Relaxed surfaces of NbW3 (Immm)

Miller indices refer to the conventional cell with roughly a = 3.2 Å, b = 4.5 Å, c = 9.0 Å. A slab's termination, or an adsorbate's site, needn't be the most stable one. Unless it was free, the lattice is the bulk crystal's, which may come from another functional.

A (001) slab (3 Nb and 9 W atoms), relaxed in r2SCAN with the first 4 atoms held:
12
Lattice="3.1937 0 0 0 4.5197 0 0 0 26.1221" pbc="T T F"
W 0 0 11.917
Nb 1.597 2.26 11.917
W 1.597 0 14.156
W 0 2.26 14.205
Nb 0 0 7.367
W 1.597 2.26 7.523
W 0 2.26 9.625
W 1.597 0 9.667
W 1.597 2.26 16.445
Nb 0 0 16.46
W 0 2.26 18.626
W 1.597 0 18.664

A (112) slab (7 Nb and 21 W atoms), relaxed in r2SCAN:
28
Lattice="5.3056 0 0 0.9639 5.4497 0 0 0 28.3647" pbc="T T F"
Nb 4.339 2.042 7.359
W 1.476 0.668 7.507
W 1.881 3.403 7.495
W 4.845 4.777 7.499
W 5.287 0.014 9.646
W 2.902 1.36 9.659
W 0.504 2.717 9.666
Nb 3.385 4.074 9.662
Nb 1.456 0.678 11.926
W 4.33 2.041 11.913
W 1.939 3.404 11.924
W 4.852 4.759 11.937
W 2.93 1.351 14.194
Nb 0.497 2.717 14.182
W 3.37 4.083 14.17
W 0.979 5.442 14.182
W 1.448 0.675 16.428
W 4.36 2.03 16.44
Nb 4.843 4.756 16.438
W 1.97 3.393 16.452
Nb 2.915 1.36 18.703
W 0.489 2.717 18.698
W 3.397 4.074 18.706
W 1.012 5.42 18.719
W 1.454 0.657 20.865
W 4.418 2.031 20.869
W 4.823 4.766 20.858
Nb 1.96 3.392 21.005

A (010) slab (7 Nb and 21 W atoms), relaxed in r2SCAN:
28
Lattice="3.1937 0 0 0 9.0538 0 0 0 28.3392" pbc="T T F"
Nb 1.597 4.527 7.356
W 1.597 0 7.455
W 0 2.204 7.499
W 0 6.85 7.499
W 1.597 2.29 9.644
W 0 4.527 9.614
W 1.597 6.764 9.644
Nb 0 0 9.675
W 1.597 0 11.919
W 0 2.244 11.916
Nb 1.597 4.527 11.898
W 0 6.81 11.916
Nb 0 0 14.17
W 1.597 2.295 14.17
W 0 4.527 14.17
W 1.597 6.758 14.17
W 1.597 0 16.42
W 0 2.244 16.423
Nb 1.597 4.527 16.441
W 0 6.81 16.423
Nb 0 0 18.664
W 1.597 2.29 18.695
W 0 4.527 18.725
W 1.597 6.764 18.695
W 0 2.204 20.841
W 0 6.85 20.841
W 1.597 0 20.884
Nb 1.597 4.527 20.983

A (011) slab (4 Nb and 12 W atoms), relaxed in r2SCAN with the first 6 atoms held:
16
Lattice="3.1937 0 0 1.5969 5.0596 0 0 0 29.9333" pbc="T T F"
W 3.194 5.031 12.456
W 1.597 3.028 13.456
W 3.194 1.025 14.456
Nb 3.194 4.037 15.478
W 1.597 1.99 16.5
W 1.597 5.047 17.5
Nb 1.598 4.988 7.507
W 3.194 3.053 8.463
W 1.597 1.01 9.377
W 1.597 4.063 10.425
Nb 3.194 2.007 11.442
W 3.193 3.053 18.494
Nb 1.597 1.005 19.507
W 1.597 4.003 20.575
W 3.193 1.944 21.554
W 1.596 0.049 22.346

A (110) slab (6 Nb and 18 W atoms), relaxed in r2SCAN with the first 8 atoms held:
24
Lattice="5.3056 0 0 -2.4193 4.722 0 0 0 29.1255" pbc="T T F"
W 2.87 0.403 12.607
W -0.95 2.738 12.607
W 1.441 2.357 13.911
Nb 2.884 4.718 13.911
W 3.831 1.975 15.215
W 0.011 4.31 15.215
Nb 0.959 1.568 16.519
W 2.402 3.929 16.519
W 3.78 1.91 7.573
W -0.023 4.235 7.573
Nb 0.958 1.567 8.631
W 2.404 3.934 8.673
W 3.406 1.189 9.982
W -0.495 3.573 9.982
W 0.488 0.798 11.283
Nb 1.929 3.156 11.293
W 3.388 1.156 17.832
W -0.517 3.542 17.832
W 0.471 0.77 19.136
Nb 1.918 3.138 19.141
W 2.87 0.415 20.432
W -0.939 2.744 20.432
W 1.468 2.401 21.548
Nb 0.05 0.081 21.661

A (114) slab (14 Nb and 42 W atoms), relaxed in r2SCAN:
56
Lattice="5.5342 0 0 1.838 13.8138 0 0 0 26.7841" pbc="T T F"
W 0.884 5.46 7.641
W 3.623 5.489 7.659
Nb 0.862 1.059 8.325
Nb 1.812 7.93 8.257
W 3.599 1.13 8.44
W 4.566 7.905 8.393
W 1.842 3.497 9.137
W 4.606 3.462 9.129
W 5.526 10.283 9.15
W 2.771 10.358 9.191
W 3.712 12.807 9.92
Nb 6.48 12.804 9.857
W 2.775 5.942 10.02
Nb 5.554 5.94 10.021
W 2.783 1.471 10.79
W 5.561 1.504 10.821
W 3.678 8.385 10.815
W 6.459 8.42 10.846
W 1.852 10.876 11.648
W 0.933 3.961 11.716
Nb 3.696 3.957 11.714
Nb 4.621 10.88 11.654
W 2.77 13.324 12.476
W 5.549 13.355 12.519
W 1.848 6.415 12.568
W 4.613 6.444 12.597
Nb 1.848 1.994 13.392
W 4.615 1.994 13.392
Nb 2.767 8.901 13.392
W 5.534 8.901 13.392
W 3.686 11.388 14.216
W 6.456 11.358 14.187
W 5.519 4.447 14.265
W 2.764 4.478 14.308
W 2.763 0.027 15.068
Nb 5.534 0.031 15.07
W 3.682 6.926 15.136
Nb 6.447 6.922 15.13
W 4.609 9.382 15.938
W 0.914 2.517 15.995
W 3.67 2.484 15.963
W 1.856 9.417 15.969
W 2.759 11.861 16.764
Nb 5.515 11.862 16.763
W 1.822 4.995 16.864
Nb 4.588 4.998 16.928
W 1.854 0.491 17.647
W 2.764 7.444 17.594
W 5.542 7.519 17.634
W 4.625 0.527 17.655
W 5.631 2.859 18.344
W 6.502 9.897 18.391
Nb 2.835 2.93 18.459
Nb 3.723 9.872 18.527
W 1.911 12.313 19.125
W 4.65 12.342 19.143

A (103) slab (14 Nb and 42 W atoms), relaxed in r2SCAN:
56
Lattice="4.5197 0 0 0 13.1822 0 0 0 30.1346" pbc="T T F"
Nb 0 0.092 7.594
W 0 2.744 8.154
W 2.26 9.32 8.213
W 2.26 12.091 8.601
W 0 5.487 8.661
W 2.26 1.566 9.048
W 0 8.13 9.087
Nb 2.26 4.275 9.538
Nb 0 10.854 9.47
W 2.26 6.982 10.038
W 0 0.416 10.177
W 0 3.107 10.673
W 2.26 9.687 10.669
W 0 5.791 11.186
W 2.26 12.394 11.206
Nb 0 8.519 11.748
Nb 2.26 1.958 11.789
W 2.26 4.68 12.33
W 0 11.255 12.335
W 0 0.783 12.885
W 2.26 7.374 12.875
W 0 3.493 13.425
W 2.26 10.069 13.407
Nb 0 6.224 13.973
Nb 2.26 12.8 13.979
W 2.26 2.366 14.535
W 0 8.951 14.54
W 2.26 5.066 15.075
W 0 11.64 15.06
W 0 1.158 15.599
W 2.26 7.755 15.594
Nb 0 3.906 16.155
Nb 2.26 10.483 16.162
W 2.26 0.031 16.709
W 0 6.638 16.728
W 2.26 2.741 17.249
W 0 9.333 17.26
W 2.26 5.452 17.799
W 0 12.027 17.805
Nb 0 1.566 18.345
Nb 2.26 8.187 18.386
W 0 4.312 18.929
W 2.26 10.916 18.949
W 2.26 0.417 19.461
W 0 7.019 19.465
W 2.26 3.108 19.958
W 0 9.724 20.096
Nb 0 12.432 20.597
Nb 2.26 5.853 20.665
W 2.26 8.577 21.048
W 0 1.959 21.087
W 0 4.615 21.533
W 2.26 11.219 21.474
W 0 7.387 21.921
W 2.26 0.78 21.981
Nb 2.26 3.432 22.54

A (015) slab (14 Nb and 42 W atoms), relaxed in r2SCAN:
56
Lattice="3.1937 0 0 0 24.3448 0 0 0 26.5462" pbc="T T F"
Nb 0 0.023 7.536
W 0 7.298 8.042
W 1.597 19.428 8.023
W 1.597 2.005 8.315
W 0 14.202 8.47
W 1.597 9.239 8.707
W 0 21.353 8.664
Nb 0 4.16 8.935
Nb 1.597 16.291 9.002
W 0 11.31 9.518
W 1.597 23.481 9.52
W 1.597 6.309 9.876
W 0 18.444 9.883
W 0 1.282 10.327
W 1.597 13.424 10.327
Nb 0 8.42 10.791
Nb 1.597 20.57 10.784
W 1.597 3.373 11.148
W 0 15.52 11.197
W 1.597 10.509 11.612
W 0 22.678 11.621
W 0 5.453 11.943
W 1.597 17.619 11.976
Nb 1.597 0.426 12.445
Nb 0 12.589 12.468
W 1.597 7.53 12.878
W 0 19.703 12.868
W 0 2.517 13.261
W 1.597 14.679 13.286
W 0 9.666 13.668
W 1.597 21.838 13.679
Nb 1.597 4.608 14.078
Nb 0 16.77 14.101
W 1.597 11.744 14.603
W 0 23.922 14.57
W 0 6.687 14.934
W 1.597 18.863 14.925
W 1.597 1.676 15.35
W 0 13.824 15.398
Nb 1.597 8.776 15.756
Nb 0 20.971 15.763
W 0 3.772 16.219
W 1.597 15.915 16.219
W 0 10.887 16.67
W 1.597 23.097 16.663
W 1.597 5.886 17.028
W 0 18.06 17.026
Nb 0 0.906 17.544
Nb 1.597 13.036 17.611
W 0 7.958 17.84
W 1.597 20.188 17.882
W 1.597 2.994 18.076
W 0 15.191 18.231
W 1.597 9.898 18.505
W 0 22.113 18.523
Nb 1.597 17.173 19.01
